Relaxed crystal structures

Ba3Zn2As4 (C2/m), relaxed in PBE:
{"group": "C2/m", "cell": {"a": 16.991, "b": 4.517, "c": 7.287, "beta": 113.28}, "sites": [["Ba", "2a", 0, 0, 0], ["Ba", "4i", 0.1439, 0, 0.5873], ["Zn", "4i", 0.3297, 0, 0.0389], ["As", "4i", 0.206, 0, 0.1639], ["As", "4i", 0.4896, 0, 0.3201]]}

LiZnAs (F-43m), relaxed in PBE:
{"group": "F-43m", "cell": {"a": 5.966}, "sites": [["Li", "4b", 0.5, 0.5, 0.5], ["Zn", "4a", 0, 0, 0], ["As", "4c", 0.25, 0.25, 0.25]]}

NaZnAs (P4/nmm), relaxed in PBE:
{"group": "P4/nmm", "origin": 2, "cell": {"a": 4.187, "c": 7.136}, "sites": [["Na", "2c", 0.25, 0.25, 0.6489], ["Zn", "2a", 0.75, 0.25, 0], ["As", "2c", 0.25, 0.25, 0.2177]]}

KZnAs (P4/nmm), relaxed in PBE:
{"group": "P4/nmm", "origin": 2, "cell": {"a": 4.358, "c": 7.926}, "sites": [["K", "2c", 0.25, 0.25, 0.6584], ["Zn", "2a", 0.75, 0.25, 0], ["As", "2c", 0.25, 0.25, 0.1867]]}

RbZnAs (P63/mmc), relaxed in PBE:
{"group": "P6_3/mmc", "cell": {"a": 4.288, "c": 11.089}, "sites": [["Rb", "2a", 0, 0, 0], ["Zn", "2d", "1/3", "2/3", 0.75], ["As", "2c", "1/3", "2/3", 0.25]]}

SrZn2As2 (P-3m1), relaxed in PBE:
{"group": "P-3m1", "cell": {"a": 4.257, "c": 7.305}, "sites": [["Sr", "1a", 0, 0, 0], ["Zn", "2d", "1/3", "2/3", 0.6292], ["As", "2d", "1/3", "2/3", 0.2706]]}
